Relaxed structures from a DFT study of interstitial H in amorphous In-Ga-Zn oxide (In:Ga:Zn = 2:2:1)

They can include metastable forms and reference structures, such as a clean host or a free molecule. Learned potentials proposed many of the starting structures, and made any amorphous part.

A periodic cell (Ga28HIn28O98Zn14, charge +1), relaxed in HSE06:
169
Lattice="12.8194 0 0 0 12.8194 0 0 0 12.8194" pbc="T T T"
Zn 3.68 11.843 0.116
O 5.172 2.607 0.375
O 10.856 2.191 0.513
Ga 11.946 5.262 0.604
O 0.399 6.621 0.658
O 3.487 9.945 0.683
O 5.383 12.688 0.739
O 10.56 6.491 0.838
O 7.813 7.664 0.879
O 12.239 9.419 0.923
In 1.405 9.873 0.851
O 8.091 4.149 0.966
In 0.267 0.156 1.103
Zn 9.014 9.363 1.05
O 2.532 4.125 1.185
Ga 6.633 11.368 1.167
In 2.403 6.27 1.425
O 11.235 11.931 1.386
In 9.392 0.27 1.621
Ga 11.681 7.782 1.617
O 2.062 11.937 1.607
O 3.197 1.637 1.843
In 8.758 5.987 1.795
O 8.345 11.299 1.901
Ga 5.183 1.393 2.024
O 7.053 1.491 2.128
O 11.904 4.352 2.171
O 2.127 8.36 2.235
O 5.811 10.151 2.167
O 4.904 7.648 2.295
Ga 4.093 9.287 2.325
Ga 11.424 2.576 2.391
Zn 6.683 8.386 2.377
O 10.261 8.805 2.446
O 0.09 1.49 2.608
Ga 3.146 3.503 2.829
Ga 2.792 0.14 2.946
Zn 11.328 10.515 2.85
O 9.865 1.678 2.964
In 7.238 3.312 2.993
O 7.03 5.494 3.239
O 5.017 3.023 3.258
O 3.302 5.502 3.274
O 12.429 7.273 3.302
O 4.58 0.129 3.426
Zn 5.209 6.211 3.539
O 9.73 6.031 3.62
Ga 0.968 8.459 3.703
O 0.304 10.173 3.766
O 7.804 8.849 3.894
Zn 8.246 10.764 3.862
O 3.831 10.091 4.037
In 11.879 5.247 4.122
O 2.504 2.672 4.384
O 11.636 2.997 4.38
In 9.791 8.034 4.362
O 10.117 10.839 4.357
O 8.546 3.687 4.532
O 1.813 12.772 4.455
O 6.85 11.797 4.634
In 0.466 1.625 4.712
Ga 5.047 11.409 4.777
Ga 8.158 5.492 4.906
Ga 2.498 6.093 4.889
In 4.669 1.84 5.015
In 9.844 2.175 5.041
O 1.004 5.083 5.001
O 2.21 7.916 4.96
Ga 0.765 11.392 5.088
O 5.22 7.34 5.186
Ga 3.979 8.742 5.38
O 12.21 12.628 5.351
O 6.728 1.834 5.528
O 9.248 0.338 5.827
O 8.501 7.052 5.791
Ga 10.595 11.873 5.796
Ga 7.367 0.159 5.918
O 11.06 8.428 5.932
In 7.001 8.502 5.893
O 11.063 5.374 6.002
O 4.498 12.747 5.95
O 5.361 9.931 6.118
O 6.823 4.903 6.162
O 3.565 5.316 6.153
In 2.123 3.725 6.322
O 0.321 2.626 6.622
O 1.386 10.488 6.571
Zn 7.527 3.226 6.673
O 3.793 2.415 6.848
O 8.354 9.878 6.751
O 9.744 2.935 7.046
Zn 11.573 3.809 6.977
In 5.313 5.97 7.045
O 3.429 8.465 7.16
Ga 10.032 9.317 7.18
In 11.546 6.831 7.329
Ga 1.595 8.72 7.327
Ga 3.691 0.527 7.446
O 10.945 10.928 7.357
O 0.647 7.28 7.572
O 6.976 12.516 7.636
O 1.862 0.372 7.655
O 6.346 7.631 7.835
In 4.868 9.479 8.199
Ga 1.86 11.4 8.198
Zn 0.372 1.512 8.263
Zn 7.879 10.917 8.328
O 2.241 4.127 8.357
O 9.972 7.92 8.44
O 3.752 11.559 8.533
O 11.413 0.803 8.604
O 7.298 2.624 8.553
O 11.955 4.938 8.678
In 9.687 1.909 8.818
In 3.982 3.181 8.923
Zn 7.986 7.13 8.85
Ga 6.785 0.865 9.03
O 4.632 1.187 8.962
O 5.409 4.75 8.983
O 1.793 9.618 8.971
O 6.376 10.154 9.33
In 11.249 11.711 9.337
O 8.526 5.265 9.45
H 3.047 7.616 9.421
Ga 0.839 4.488 9.481
O 9.326 10.634 9.626
O 8.517 0.528 9.745
Ga 7.085 4.141 9.685
O 0.743 11.82 9.701
O 0.461 2.676 9.888
O 3.9 7.607 9.873
In 10.541 5.236 10.24
Ga 4.278 12.448 10.154
In 10.069 8.699 10.54
O 11.822 9.943 10.523
Ga 0.806 10.012 10.462
O 6.079 0.028 10.58
O 10.124 3.046 10.57
O 1.606 5.742 10.565
O 8.205 7.757 10.72
O 11.36 7.055 10.82
In 3.802 5.653 10.928
O 3.648 3.58 10.976
Zn 1.317 0.121 11.14
Ga 6.083 10.258 11.1
O 4.278 10.801 11.15
O 7.195 3.098 11.286
In 8.893 11.93 11.271
Zn 0.433 7.011 11.423
O 10.948 12.422 11.395
O 3.222 0.436 11.519
In 12.028 2.434 11.516
O 6.025 5.758 11.706
O 1.516 8.839 11.689
O 11.89 4.497 11.812
In 3.658 8.674 11.773
O 5.73 8.662 11.917
Ga 6.96 7.33 11.981
In 6.389 1.231 12.203
O 9.84 10.004 12.304
O 7.253 11.016 12.255
O 0.9 1.535 12.445
In 9.062 2.829 12.389
Ga 11.496 10.873 12.441
O 0.55 11.406 12.359
O 8.423 0.801 12.635
In 2.957 2.509 12.646
O 3.436 6.784 12.6
Zn 6.25 4.19 12.724

A periodic cell (Ga28HIn28O98Zn14, charge -1), relaxed in r2SCAN:
169
Lattice="12.8194 0 0 0 12.8194 0 0 0 12.8194" pbc="T T T"
Zn 3.658 11.806 0.123
O 5.188 2.571 0.397
O 10.833 2.253 0.564
O 3.451 9.866 0.61
Ga 11.965 5.181 0.652
O 0.418 6.562 0.746
In 1.382 9.753 0.658
O 5.379 12.669 0.717
O 10.589 6.443 0.872
O 7.839 7.673 0.889
O 12.224 9.381 0.905
Zn 9.017 9.387 1.043
O 7.931 4.094 1.117
In 0.304 0.109 1.172
O 2.545 4.098 1.182
Ga 6.619 11.346 1.171
In 2.478 6.252 1.405
O 11.198 11.937 1.393
In 9.309 0.328 1.617
Ga 11.674 7.755 1.637
O 2.136 11.887 1.609
In 8.745 5.954 1.796
O 3.208 1.619 1.865
O 8.337 11.28 1.914
Ga 5.214 1.345 2.017
O 7.093 1.384 2.2
O 11.933 4.329 2.24
O 2.121 8.35 2.229
O 5.758 10.138 2.16
O 4.879 7.629 2.288
Ga 4.033 9.264 2.3
Ga 11.435 2.551 2.427
Zn 6.665 8.381 2.356
O 10.254 8.807 2.439
O 0.114 1.479 2.652
Ga 3.151 3.45 2.814
Zn 11.311 10.531 2.83
Ga 2.83 0.095 2.951
O 9.897 1.634 3.023
In 7.24 3.269 3.038
O 5.042 3.005 3.25
O 3.326 5.472 3.275
O 7.04 5.545 3.283
O 12.392 7.291 3.348
O 4.613 0.101 3.441
Zn 5.225 6.206 3.542
O 9.758 6.044 3.645
Ga 0.957 8.467 3.691
O 0.274 10.171 3.779
O 7.794 8.834 3.879
Zn 8.262 10.745 3.865
O 3.803 10.064 4.048
In 11.858 5.251 4.182
O 2.512 2.664 4.4
O 11.65 3.001 4.425
In 9.841 8.063 4.394
O 10.126 10.723 4.411
O 1.828 12.745 4.445
O 8.611 3.714 4.509
O 6.852 11.73 4.663
In 0.479 1.6 4.772
Ga 5.045 11.35 4.841
Ga 8.174 5.513 4.898
Ga 2.509 6.073 4.864
In 4.696 1.829 5.014
O 2.15 7.894 4.99
In 9.857 2.155 5.075
O 0.992 5.11 5.066
Ga 0.769 11.382 5.095
O 5.189 7.309 5.198
O 12.192 12.605 5.32
Ga 3.952 8.725 5.413
O 6.785 1.839 5.487
O 9.238 0.292 5.807
O 8.513 7.069 5.812
Ga 10.594 11.844 5.818
Ga 7.355 0.139 5.916
In 6.983 8.515 5.879
O 11.122 8.349 6.02
O 4.578 12.752 5.974
O 6.823 4.864 6.11
O 3.542 5.281 6.146
O 11.147 5.418 6.118
O 5.312 9.871 6.177
In 2.111 3.685 6.346
O 1.389 10.522 6.603
O 0.288 2.627 6.677
Zn 7.579 3.23 6.675
O 8.36 9.868 6.76
O 3.845 2.442 6.851
O 9.695 2.993 7.03
In 5.308 5.893 7.013
Zn 11.566 3.799 7.054
O 3.372 8.321 7.165
Ga 10.039 9.294 7.194
O 10.987 10.875 7.346
O 1.853 0.44 7.376
Ga 3.707 0.536 7.45
In 11.544 6.816 7.548
Ga 1.662 8.862 7.454
O 6.979 12.513 7.639
O 6.392 7.534 7.814
Ga 1.788 11.569 8.247
O 11.264 0.775 8.333
Zn 0.327 1.379 8.294
O 0.318 7.955 8.332
Zn 7.822 10.889 8.338
O 2.22 4.136 8.373
In 4.883 8.977 8.446
O 7.285 2.639 8.537
O 9.919 7.926 8.485
O 3.657 11.753 8.568
In 9.635 1.922 8.803
O 11.942 4.962 8.768
Zn 8.027 7.074 8.842
In 3.972 3.189 8.943
Ga 6.729 0.877 9.022
O 4.704 1.243 8.977
O 5.388 4.783 8.97
O 1.903 9.845 9.059
O 8.53 5.223 9.327
O 6.336 10.1 9.331
In 11.295 11.747 9.291
O 0.584 12.286 9.485
Ga 0.817 4.39 9.552
O 9.31 10.662 9.616
Ga 7.072 4.163 9.681
O 8.451 0.565 9.764
O 0.449 2.59 9.881
O 4.077 7.642 9.873
Ga 0.55 9.028 9.986
Ga 4.252 12.455 10.177
In 10.475 5.212 10.438
O 11.866 9.942 10.432
O 10.223 2.948 10.535
O 1.642 5.661 10.564
In 10.052 8.732 10.551
O 6.068 12.785 10.583
O 8.209 7.739 10.715
In 3.847 5.723 10.793
O 11.424 7.087 10.807
O 3.706 3.603 10.996
Ga 6.095 10.288 11.115
Zn 1.282 0.01 11.151
O 4.282 10.807 11.163
O 7.152 3.115 11.267
In 8.911 11.986 11.257
O 10.983 12.454 11.359
O 3.195 0.433 11.539
Zn 0.445 6.759 11.55
In 12.031 2.351 11.553
O 1.429 8.604 11.57
In 3.658 8.655 11.644
O 6.078 5.751 11.686
O 12.108 4.468 11.828
H 9.376 4.92 12.011
Ga 6.956 7.348 11.987
O 5.768 8.722 12.027
In 6.416 1.235 12.162
O 9.874 10.032 12.297
O 7.296 11.033 12.267
In 9.072 3.028 12.371
Ga 11.535 10.898 12.403
O 0.535 11.44 12.422
O 0.911 1.492 12.484
O 8.455 0.895 12.601
In 2.95 2.479 12.622
O 3.474 6.766 12.559
Zn 6.196 4.193 12.734

A periodic cell (Ga28HIn28O98Zn14, charge -1), relaxed in HSE06:
169
Lattice="12.8194 0 0 0 12.8194 0 0 0 12.8194" pbc="T T T"
Zn 3.657 11.817 0.133
O 5.198 2.569 0.384
O 10.856 2.299 0.543
In 1.369 9.732 0.64
O 3.425 9.869 0.611
Ga 11.96 5.19 0.667
O 5.389 12.674 0.72
O 0.42 6.56 0.753
O 10.594 6.448 0.896
O 7.838 7.661 0.892
O 12.228 9.38 0.951
O 7.947 4.103 1.108
Zn 9.042 9.356 1.052
In 0.309 0.112 1.166
O 2.562 4.1 1.178
Ga 6.623 11.345 1.153
In 2.466 6.248 1.415
O 11.201 11.941 1.395
In 9.31 0.312 1.62
O 2.138 11.916 1.606
Ga 11.683 7.752 1.666
In 8.749 5.949 1.792
O 3.216 1.631 1.854
O 8.33 11.285 1.908
Ga 5.211 1.348 2.016
O 5.755 10.13 2.119
O 7.084 1.402 2.193
O 11.941 4.332 2.248
O 2.118 8.353 2.227
O 4.876 7.636 2.301
Ga 4.03 9.266 2.296
Ga 11.438 2.554 2.412
Zn 6.659 8.384 2.353
O 10.26 8.795 2.471
O 0.102 1.472 2.645
Ga 3.157 3.448 2.813
Zn 11.322 10.525 2.852
Ga 2.827 0.118 2.952
O 9.905 1.632 2.996
In 7.226 3.28 3.008
O 5.04 3.004 3.258
O 3.316 5.473 3.27
O 7.032 5.533 3.267
O 4.605 0.128 3.446
O 12.418 7.278 3.356
Zn 5.216 6.205 3.538
O 9.748 6.027 3.638
Ga 0.972 8.469 3.695
O 0.282 10.164 3.809
O 7.79 8.83 3.884
Zn 8.254 10.74 3.864
O 3.828 10.053 4.051
In 11.882 5.245 4.183
O 2.501 2.661 4.385
O 11.641 2.995 4.417
In 9.816 8.03 4.399
O 10.118 10.763 4.402
O 1.812 12.754 4.434
O 8.584 3.689 4.49
O 6.845 11.726 4.676
In 0.469 1.603 4.761
Ga 8.157 5.491 4.876
Ga 2.516 6.066 4.868
Ga 5.048 11.331 4.878
In 4.701 1.808 5.012
O 2.171 7.886 4.982
In 9.85 2.158 5.05
O 1.007 5.099 5.063
Ga 0.774 11.392 5.107
O 5.192 7.292 5.206
O 12.197 12.609 5.331
Ga 3.962 8.71 5.414
O 6.767 1.818 5.507
O 9.239 0.307 5.789
O 8.489 7.044 5.79
Ga 10.593 11.859 5.814
Ga 7.362 0.133 5.921
In 6.979 8.494 5.876
O 11.086 8.35 6.01
O 4.553 12.737 5.98
O 6.829 4.842 6.099
O 3.547 5.276 6.149
O 11.184 5.442 6.108
O 5.324 9.846 6.172
In 2.121 3.67 6.332
O 1.385 10.538 6.617
O 0.293 2.632 6.657
Zn 7.583 3.208 6.664
O 3.844 2.437 6.833
O 8.339 9.833 6.772
O 9.715 2.971 7.019
Zn 11.565 3.81 7.038
In 5.324 5.854 6.997
O 3.374 8.338 7.17
Ga 10.027 9.298 7.192
O 10.951 10.887 7.346
O 1.848 0.451 7.392
Ga 3.7 0.549 7.457
In 11.553 6.834 7.54
Ga 1.673 8.885 7.464
O 7 12.514 7.648
O 6.389 7.494 7.811
Zn 0.315 1.386 8.289
O 0.323 7.97 8.317
Zn 7.797 10.864 8.34
Ga 1.786 11.585 8.261
O 11.26 0.763 8.36
O 2.23 4.122 8.355
O 7.32 2.628 8.532
O 9.929 7.926 8.479
In 4.897 8.9 8.462
O 3.638 11.798 8.599
In 9.647 1.922 8.807
O 11.948 4.984 8.756
Zn 8.04 7.063 8.85
In 3.977 3.201 8.941
O 5.417 4.75 8.947
Ga 6.737 0.881 9.023
O 4.715 1.27 8.969
O 1.903 9.857 9.065
O 8.541 5.218 9.342
O 6.298 10.086 9.327
In 11.29 11.735 9.297
Ga 0.826 4.405 9.518
O 0.573 12.28 9.495
O 9.294 10.657 9.623
Ga 7.092 4.141 9.664
O 8.455 0.582 9.777
O 0.442 2.618 9.871
O 4.069 7.627 9.905
Ga 0.548 9.037 9.977
Ga 4.253 12.48 10.194
In 10.484 5.215 10.431
O 11.855 9.931 10.404
O 10.245 2.957 10.528
O 1.638 5.669 10.542
In 10.05 8.73 10.549
O 6.062 0.004 10.589
O 8.206 7.743 10.717
In 3.818 5.726 10.833
O 11.406 7.084 10.807
O 3.688 3.618 10.991
Ga 6.084 10.294 11.111
Zn 1.271 0.005 11.16
O 4.286 10.828 11.182
In 8.905 11.991 11.242
O 7.172 3.119 11.265
O 10.958 12.414 11.36
O 3.184 0.448 11.543
Zn 0.434 6.747 11.548
In 12.063 2.413 11.557
O 1.421 8.605 11.56
O 6.046 5.772 11.715
In 3.66 8.661 11.659
O 12.116 4.507 11.834
H 9.397 4.918 12.019
Ga 6.951 7.353 11.986
O 5.767 8.73 12.018
In 6.439 1.239 12.18
O 7.295 11.052 12.244
O 9.888 9.996 12.307
In 9.091 3.028 12.359
Ga 11.514 10.909 12.43
O 0.518 11.429 12.437
O 0.903 1.497 12.481
O 8.47 0.902 12.615
In 2.966 2.483 12.622
O 3.441 6.784 12.574
Zn 6.217 4.195 12.722

A periodic cell (Ga28HIn28O98Zn14, charge -1), relaxed in r2SCAN:
169
Lattice="12.8194 0 0 0 12.8194 0 0 0 12.8194" pbc="T T T"
Zn 3.723 11.817 0.066
O 5.051 2.593 0.442
O 3.498 9.897 0.546
O 10.801 2.184 0.601
In 1.419 9.816 0.614
O 5.393 12.664 0.726
Ga 12.182 5.139 0.804
O 10.796 6.433 0.763
O 0.642 6.473 0.826
O 7.904 7.665 0.77
O 12.272 9.398 0.897
O 8.368 4.182 1.023
Zn 9.027 9.477 0.978
Ga 6.633 11.333 1.107
In 0.327 0.127 1.195
O 2.632 4.079 1.201
O 11.239 11.906 1.34
In 2.739 6.275 1.377
In 9.468 0.303 1.496
Ga 11.704 7.802 1.61
O 2.106 11.866 1.596
In 8.934 6.053 1.667
O 8.358 11.312 1.85
O 6.985 1.521 2.023
O 3.211 1.58 2.018
O 5.827 10.028 2.028
O 4.813 7.554 2.13
Ga 5.158 1.286 2.213
Zn 6.672 8.271 2.248
O 2.173 8.392 2.155
Ga 4.063 9.266 2.236
O 11.877 4.289 2.364
O 10.225 8.786 2.352
Ga 11.264 2.535 2.558
O 12.76 1.448 2.68
In 7.269 3.429 2.674
Zn 11.353 10.498 2.785
Ga 3.093 3.393 2.888
O 9.712 1.598 3.02
Ga 2.848 12.799 2.994
O 6.971 5.614 3.112
O 3.275 5.478 3.311
O 12.418 7.301 3.291
O 4.635 12.6 3.279
O 5.032 3.052 3.378
Zn 5.155 6.23 3.521
O 9.747 6.152 3.579
Ga 0.996 8.481 3.6
O 0.295 10.171 3.737
O 7.755 8.838 3.815
Zn 8.296 10.773 3.791
O 3.829 10.041 3.966
In 11.789 5.338 4.205
O 8.547 3.822 4.261
O 2.122 2.864 4.359
In 9.75 8.143 4.356
O 10.15 10.631 4.37
O 1.828 12.741 4.465
O 11.396 2.896 4.596
Ga 8.099 5.537 4.706
Ga 5.066 11.403 4.733
O 6.907 11.66 4.661
In 0.382 1.573 4.758
Ga 2.409 6.08 4.868
O 2.142 7.909 4.924
In 9.37 2.098 5.091
O 5.158 7.362 5.122
Ga 0.783 11.353 5.092
O 0.834 5.281 5.284
O 12.192 12.54 5.298
In 5.465 2.938 5.445
Ga 3.897 8.765 5.367
O 7.194 1.868 5.558
O 9.178 0.155 5.845
O 8.339 6.988 5.754
In 6.928 8.589 5.83
Ga 10.577 11.812 5.782
O 4.966 0.039 5.917
Ga 7.167 0.085 5.984
O 6.542 4.71 6.049
O 11.062 8.244 5.954
O 3.533 5.269 6.077
O 10.937 5.329 6.091
O 5.246 9.934 6.135
In 2.091 3.682 6.328
O 1.465 10.466 6.546
O 3.942 2.529 6.748
O 0.311 2.571 6.701
Zn 11.494 3.6 6.664
O 8.397 9.818 6.746
In 5.186 6.107 7.015
O 9.571 3.01 7.115
O 3.356 8.293 7.115
Ga 3.794 0.584 7.155
Ga 10.089 9.254 7.16
O 1.994 0.332 7.295
Zn 7.85 3.944 7.342
O 11.055 10.814 7.292
Ga 1.624 8.8 7.428
In 11.538 6.702 7.46
O 6.315 7.7 7.745
O 7.022 12.587 7.771
O 11.379 0.739 8.214
O 0.292 7.822 8.205
Ga 1.898 11.476 8.22
Zn 0.48 1.317 8.283
Zn 7.857 10.913 8.279
O 2.283 3.987 8.386
In 4.747 9.34 8.353
O 9.969 7.903 8.471
O 3.777 11.411 8.513
O 6.555 2.87 8.642
Zn 7.978 7.188 8.705
O 11.948 4.969 8.795
O 8.079 5.222 8.835
O 4.402 1.085 8.871
In 9.938 1.97 8.865
In 4.152 3.135 8.903
O 5.08 5.07 8.953
O 1.694 9.761 9.04
Ga 6.774 1.056 9.059
In 11.406 11.737 9.212
O 6.434 10.091 9.298
Ga 0.811 4.299 9.445
O 0.7 12.34 9.413
O 9.353 10.782 9.553
O 8.499 0.882 9.776
O 4.025 7.851 9.752
O 0.402 2.544 9.893
Ga 6.797 4.468 9.892
Ga 0.39 8.776 9.989
Ga 4.304 12.42 10.076
O 1.577 5.654 10.411
In 3.657 5.858 10.403
O 11.886 10.018 10.398
In 10.079 8.819 10.479
O 6.061 0.191 10.567
O 10.308 3.051 10.617
In 10.887 5.398 10.581
O 8.267 7.786 10.59
O 11.832 7.37 10.746
O 3.885 3.685 11.027
Zn 1.339 0.006 11.126
Ga 6.181 10.212 11.07
O 4.405 10.825 11.132
In 8.899 12.108 11.139
O 7.105 3.165 11.333
O 10.999 12.541 11.28
H 9.357 5.45 11.404
O 6.286 5.691 11.403
O 3.229 0.401 11.508
In 12.061 2.323 11.637
O 1.489 8.631 11.569
In 3.702 8.676 11.606
Zn 0.76 6.758 11.721
Ga 7.054 7.326 11.868
O 12.244 4.433 11.966
O 5.825 8.652 11.98
O 9.91 10.069 12.232
O 7.335 11.062 12.191
In 6.389 1.284 12.3
In 9.041 2.972 12.285
Zn 5.505 4.162 12.271
Ga 11.559 10.948 12.296
O 3.526 6.668 12.355
O 0.535 11.493 12.383
O 0.975 1.504 12.516
O 8.454 0.876 12.572
In 2.955 2.454 12.644

A periodic cell (Ga28HIn28O98Zn14, charge -1), relaxed in HSE06:
169
Lattice="12.8194 0 0 0 12.8194 0 0 0 12.8194" pbc="T T T"
Zn 3.739 11.819 0.065
O 5.036 2.58 0.421
O 3.486 9.902 0.545
O 10.821 2.206 0.586
In 1.415 9.817 0.61
O 5.411 12.659 0.732
Ga 12.208 5.15 0.83
O 10.823 6.438 0.785
O 0.684 6.454 0.829
O 7.908 7.639 0.772
O 8.398 4.184 1.019
O 12.296 9.406 0.991
Zn 9.044 9.465 0.989
Ga 6.646 11.323 1.085
In 0.321 0.132 1.184
O 2.651 4.068 1.2
O 11.239 11.913 1.334
In 2.756 6.266 1.377
In 9.481 0.288 1.49
Ga 11.698 7.811 1.646
O 2.088 11.877 1.595
In 8.959 6.047 1.655
O 8.359 11.311 1.843
O 6.962 1.548 2.008
O 3.216 1.572 2.016
O 5.832 10.017 1.989
O 4.815 7.551 2.133
Ga 5.151 1.279 2.223
Zn 6.672 8.266 2.24
O 2.186 8.397 2.15
Ga 4.067 9.261 2.228
O 11.88 4.29 2.38
O 10.214 8.767 2.38
Ga 11.258 2.535 2.551
O 12.743 1.438 2.672
In 7.277 3.435 2.652
Zn 11.373 10.487 2.793
Ga 3.099 3.382 2.886
O 9.696 1.606 2.986
Ga 2.84 12.798 2.992
O 6.96 5.59 3.102
O 3.279 5.472 3.303
O 12.446 7.293 3.296
O 4.623 12.602 3.292
O 5.023 3.042 3.387
Zn 5.152 6.227 3.523
O 9.739 6.142 3.57
Ga 1.019 8.485 3.593
O 7.741 8.833 3.826
O 0.304 10.159 3.773
Zn 8.288 10.768 3.79
O 3.856 10.027 3.964
In 11.816 5.365 4.199
O 2.117 2.852 4.348
O 8.522 3.805 4.258
In 9.713 8.122 4.362
O 10.147 10.65 4.356
O 1.815 12.74 4.458
O 11.372 2.858 4.592
In 0.374 1.566 4.743
Ga 8.085 5.523 4.681
Ga 5.066 11.394 4.739
O 6.901 11.658 4.666
Ga 2.424 6.073 4.862
O 2.165 7.898 4.906
In 9.351 2.086 5.072
O 5.153 7.347 5.133
Ga 0.781 11.357 5.107
O 0.857 5.26 5.252
O 12.192 12.54 5.308
In 5.47 2.933 5.437
Ga 3.901 8.754 5.37
O 7.181 1.857 5.558
O 8.315 6.966 5.73
O 9.173 0.157 5.82
In 6.916 8.569 5.839
Ga 10.572 11.817 5.767
O 4.962 0.007 5.939
O 11.019 8.237 5.949
Ga 7.16 0.08 5.988
O 6.532 4.691 6.048
O 3.53 5.267 6.084
O 10.99 5.339 6.081
O 5.25 9.914 6.138
In 2.095 3.669 6.307
Zn 11.482 3.576 6.605
O 1.447 10.484 6.571
O 3.954 2.527 6.737
O 0.316 2.563 6.675
O 8.377 9.791 6.754
In 5.195 6.08 7.011
O 9.57 3.001 7.115
O 3.337 8.323 7.117
Ga 3.799 0.595 7.16
Ga 10.076 9.257 7.16
O 2.007 0.337 7.32
Zn 7.846 3.936 7.348
O 11.014 10.828 7.292
Ga 1.614 8.823 7.447
In 11.533 6.712 7.463
O 6.303 7.675 7.74
O 7.042 12.602 7.779
O 0.275 7.842 8.191
Ga 1.897 11.486 8.239
O 11.367 0.752 8.251
Zn 0.471 1.328 8.283
Zn 7.841 10.903 8.276
O 2.275 3.957 8.362
In 4.737 9.333 8.353
O 9.975 7.91 8.474
O 3.768 11.404 8.549
O 6.546 2.877 8.658
Zn 7.97 7.18 8.719
O 11.96 5.014 8.816
O 8.056 5.219 8.833
O 4.414 1.092 8.872
In 9.944 1.999 8.881
In 4.138 3.135 8.902
O 5.061 5.065 8.955
Ga 6.769 1.068 9.064
O 1.675 9.768 9.056
In 11.392 11.742 9.208
O 6.415 10.081 9.291
Ga 0.82 4.319 9.423
O 0.684 12.346 9.414
O 9.333 10.79 9.565
O 8.497 0.919 9.777
O 4.023 7.866 9.766
O 0.393 2.577 9.892
Ga 6.791 4.46 9.896
Ga 0.374 8.783 9.999
Ga 4.312 12.423 10.086
O 1.601 5.664 10.386
In 3.668 5.873 10.401
O 11.87 10.029 10.379
In 10.074 8.831 10.473
O 6.062 0.216 10.579
O 10.318 3.06 10.636
In 10.929 5.44 10.597
O 8.27 7.793 10.593
O 11.859 7.399 10.757
O 3.871 3.685 11.02
Ga 6.19 10.199 11.064
O 4.43 10.831 11.149
In 8.876 12.141 11.112
Zn 1.329 12.815 11.13
O 7.115 3.168 11.35
O 10.958 12.517 11.274
H 9.382 5.5 11.362
O 6.288 5.686 11.398
O 3.219 0.39 11.503
In 12.088 2.389 11.647
O 1.493 8.646 11.577
In 3.708 8.683 11.616
Zn 0.803 6.759 11.726
Ga 7.061 7.317 11.866
O 12.262 4.473 11.981
O 5.833 8.642 11.971
Zn 5.49 4.15 12.249
O 9.948 10.007 12.25
O 7.353 11.062 12.168
In 6.396 1.289 12.318
In 9.051 2.961 12.287
Ga 11.536 10.97 12.282
O 3.517 6.675 12.352
O 0.513 11.487 12.389
O 0.973 1.51 12.512
O 8.458 0.878 12.586
In 2.957 2.451 12.643
